Relaxed structures: I4/mmm Pt2Si(112) on I-42m Cu2HgGeS4(001)

4 cells of Pt2Si(112) on 3 of Cu2HgGeS4(001), with [1-10] along [100]; the film is strained by +1.0% and −1.4% in the plane and +0.1% along its normal. The learned potential PET-MAD placed the film on the substrate, for up to three pairs of terminations. DFT then relaxed up to 6 Å on each side of the interface, with the rest of the substrate held and the rest of the film rigid, and the same atoms of each slab alone.

The interface (30 Cu, 15 Ge, 15 Hg, 48 Pt, 60 S and 24 Si atoms), relaxed in r2SCAN+rVV10:
192
Lattice="5.4911 0 0 0 16.4734 0 0 0 50.4" pbc="T T F"
Cu 0.001 2.759 6.935
Cu 0.001 8.25 6.935
Cu 0.001 13.741 6.935
S 3.838 1.435 7.066
S 1.667 4.066 7.065
S 3.838 6.927 7.066
S 1.667 9.557 7.065
S 3.838 12.418 7.066
S 1.667 15.048 7.065
Hg 5.489 0 8.401
Hg 5.489 5.491 8.401
Hg 5.489 10.982 8.401
Ge 2.746 2.746 8.53
Ge 2.746 8.237 8.53
Ge 2.746 13.729 8.53
S 1.494 1.497 9.923
S 4.003 3.991 9.924
S 1.494 6.988 9.923
S 4.003 9.482 9.924
S 1.494 12.479 9.923
S 4.003 14.973 9.924
Cu 0.002 2.743 11.109
Cu 2.748 5.487 11.098
Cu 0.002 8.234 11.109
Cu 2.748 10.978 11.098
Cu 0.002 13.725 11.109
Cu 2.748 16.469 11.098
S 4.255 1.236 12.299
S 1.236 4.255 12.299
S 4.255 6.727 12.299
S 1.236 9.747 12.299
S 4.255 12.218 12.299
S 1.236 15.238 12.299
Ge 0 0 13.714
Hg 2.746 2.746 13.714
Ge 0 5.491 13.714
Hg 2.746 8.237 13.714
Ge 0 10.982 13.714
Hg 2.746 13.728 13.714
S 1.236 1.236 15.128
S 4.255 4.255 15.128
S 1.236 6.727 15.128
S 4.255 9.747 15.128
S 1.236 12.218 15.128
S 4.255 15.238 15.128
Cu 2.746 0 16.324
Cu 0 2.746 16.324
Cu 2.746 5.491 16.324
Cu 0 8.237 16.324
Cu 2.746 10.982 16.324
Cu 0 13.728 16.324
S 3.981 1.51 17.519
S 1.51 3.981 17.519
S 3.981 7.001 17.519
S 1.51 9.472 17.519
S 3.981 12.492 17.519
S 1.51 14.963 17.519
Hg 0 0 18.934
Ge 2.746 2.746 18.934
Hg 0 5.491 18.934
Ge 2.746 8.237 18.934
Hg 0 10.982 18.934
Ge 2.746 13.728 18.934
S 1.51 1.51 20.349
S 3.981 3.981 20.349
S 1.51 7.001 20.349
S 3.981 9.472 20.349
S 1.51 12.492 20.349
S 3.981 14.963 20.349
Cu 2.746 0 21.544
Cu 0 2.746 21.544
Cu 2.746 5.491 21.544
Cu 0 8.237 21.544
Cu 2.746 10.982 21.544
Cu 0 13.728 21.544
S 4.255 1.236 22.739
S 1.236 4.255 22.739
S 4.255 6.727 22.739
S 1.236 9.747 22.739
S 4.255 12.218 22.739
S 1.236 15.238 22.739
Ge 0 0 24.154
Hg 2.746 2.746 24.154
Ge 0 5.491 24.154
Hg 2.746 8.237 24.154
Ge 0 10.982 24.154
Hg 2.746 13.728 24.154
S 1.236 1.236 25.569
S 4.255 4.255 25.569
S 1.236 6.727 25.569
S 4.255 9.747 25.569
S 1.236 12.218 25.569
S 4.255 15.238 25.569
Cu 2.717 16.448 26.746
Cu 5.447 2.708 26.761
Cu 2.744 5.487 26.77
Cu 0.048 8.279 26.775
Cu 2.764 11.001 26.76
Cu 5.447 13.686 26.752
S 3.928 1.474 27.947
S 1.516 3.922 27.902
S 3.943 7.083 27.899
S 1.467 14.938 27.914
S 1.538 9.516 27.983
S 3.986 12.477 28.005
Hg 5.458 5.514 29.151
Hg 0.096 0.089 29.278
Ge 2.721 2.734 29.41
Ge 2.741 8.247 29.448
Hg 5.443 10.849 29.436
Ge 2.717 13.747 29.364
S 3.985 4.073 30.642
S 1.591 6.777 30.627
S 3.802 15.196 30.715
S 1.517 12.472 30.806
S 1.384 1.523 30.885
S 3.935 9.511 30.893
Cu 5.415 13.853 31.285
Cu 5.269 2.746 31.984
Cu 0.592 6.9 32.669
Pt 1.698 0.752 33.305
Pt 4.458 8.85 33.299
Pt 1.607 13.15 33.299
Si 3.072 15.173 33.259
Pt 1.781 4.722 33.45
Pt 4.519 4.878 33.426
Si 3.054 6.847 33.392
Si 3.047 11.075 33.446
Pt 4.43 0.721 33.456
Si 3.182 2.753 33.46
Pt 1.763 9.05 33.522
Pt 4.312 13.098 33.503
Pt 1.718 15.19 35.333
Si 0.378 0.755 35.352
Pt 1.746 2.781 35.449
Si 0.37 4.883 35.376
Pt 1.676 6.948 35.425
Pt 4.438 6.971 35.419
Si 0.284 9.026 35.354
Pt 4.441 11.042 35.419
Pt 1.67 11.123 35.434
Si 0.331 13.153 35.353
Pt 4.463 15.191 35.398
Pt 4.515 2.843 35.477
Pt 1.723 0.79 37.409
Pt 4.468 0.808 37.401
Si 3.093 2.874 37.432
Pt 1.716 4.936 37.412
Pt 4.455 4.965 37.408
Si 3.061 7.017 37.411
Pt 1.686 9.078 37.398
Pt 4.431 9.066 37.424
Si 3.071 11.127 37.415
Pt 1.707 13.202 37.395
Pt 4.451 13.178 37.398
Si 3.087 15.235 37.389
Si 0.333 0.87 39.427
Pt 1.702 2.929 39.421
Pt 4.454 2.93 39.422
Si 0.333 4.988 39.427
Pt 1.702 7.047 39.421
Pt 4.454 7.048 39.422
Si 0.333 9.106 39.427
Pt 1.702 11.166 39.421
Pt 4.454 11.167 39.422
Si 0.333 13.225 39.427
Pt 1.702 15.284 39.421
Pt 4.454 15.285 39.422
Pt 1.712 0.933 41.421
Pt 4.443 0.931 41.421
Pt 4.443 5.05 41.421
Pt 1.712 5.051 41.421
Pt 1.712 9.169 41.421
Pt 4.443 9.168 41.421
Pt 1.712 13.288 41.421
Pt 4.443 13.286 41.421
Si 3.079 2.986 41.472
Si 3.079 7.104 41.472
Si 3.079 11.222 41.472
Si 3.079 15.341 41.472
Pt 1.681 3.022 43.376
Pt 4.486 3.019 43.373
Pt 1.681 7.14 43.376
Pt 4.486 7.138 43.373
Pt 1.681 11.258 43.376
Pt 4.486 11.256 43.373
Pt 1.681 15.377 43.376
Pt 4.486 15.374 43.373
Si 0.336 0.962 43.49
Si 0.336 5.08 43.49
Si 0.336 9.198 43.49
Si 0.336 13.317 43.49

The strained slab of I4/mmm Pt2Si(112) alone (48 Pt and 24 Si atoms), relaxed in r2SCAN+rVV10:
72
Lattice="5.4911 0 0 0 16.4734 0 0 0 24" pbc="T T F"
Si 3.049 2.888 6.94
Si 3.049 7.006 6.94
Si 3.049 11.125 6.94
Si 3.049 15.243 6.94
Pt 1.718 0.83 7.068
Pt 4.38 0.83 7.067
Pt 1.718 4.948 7.068
Pt 4.38 4.948 7.067
Pt 1.718 9.066 7.068
Pt 4.38 9.067 7.067
Pt 1.718 13.185 7.068
Pt 4.38 13.185 7.067
Si 0.303 0.843 8.971
Pt 1.665 2.901 9.007
Pt 4.433 2.901 9.007
Si 0.303 4.961 8.971
Pt 1.665 7.02 9.007
Pt 4.433 7.02 9.007
Si 0.303 9.08 8.971
Pt 1.665 11.138 9.007
Pt 4.432 11.138 9.007
Si 0.303 13.198 8.971
Pt 1.665 15.256 9.007
Pt 4.432 15.257 9.007
Pt 1.678 0.866 11.001
Pt 4.418 0.866 11.001
Si 3.048 2.925 10.984
Pt 1.678 4.984 11.001
Pt 4.418 4.984 11.001
Si 3.048 7.043 10.985
Pt 1.678 9.102 11.001
Pt 4.418 9.103 11.001
Si 3.048 11.162 10.985
Pt 1.678 13.221 11.001
Pt 4.418 13.221 11.001
Si 3.048 15.28 10.985
Si 0.303 0.892 13.014
Pt 1.672 2.951 13.008
Pt 4.423 2.952 13.008
Si 0.303 5.01 13.014
Pt 1.672 7.07 13.008
Pt 4.423 7.071 13.008
Si 0.303 9.129 13.014
Pt 1.672 11.188 13.008
Pt 4.423 11.189 13.008
Si 0.303 13.247 13.014
Pt 1.672 15.307 13.008
Pt 4.423 15.307 13.008
Pt 1.682 0.955 15.007
Pt 4.412 0.954 15.007
Pt 1.682 5.074 15.007
Pt 4.412 5.072 15.007
Pt 1.682 9.192 15.007
Pt 4.412 9.191 15.007
Pt 1.682 13.31 15.007
Pt 4.412 13.309 15.007
Si 3.049 3.008 15.058
Si 3.049 7.126 15.058
Si 3.049 11.245 15.058
Si 3.049 15.363 15.058
Pt 1.651 3.044 16.962
Pt 4.455 3.042 16.959
Pt 1.651 7.163 16.962
Pt 4.455 7.16 16.959
Pt 1.651 11.281 16.962
Pt 4.455 11.278 16.959
Pt 1.651 15.399 16.962
Pt 4.455 15.397 16.959
Si 0.306 0.984 17.076
Si 0.306 5.102 17.076
Si 0.306 9.221 17.076
Si 0.306 13.339 17.076
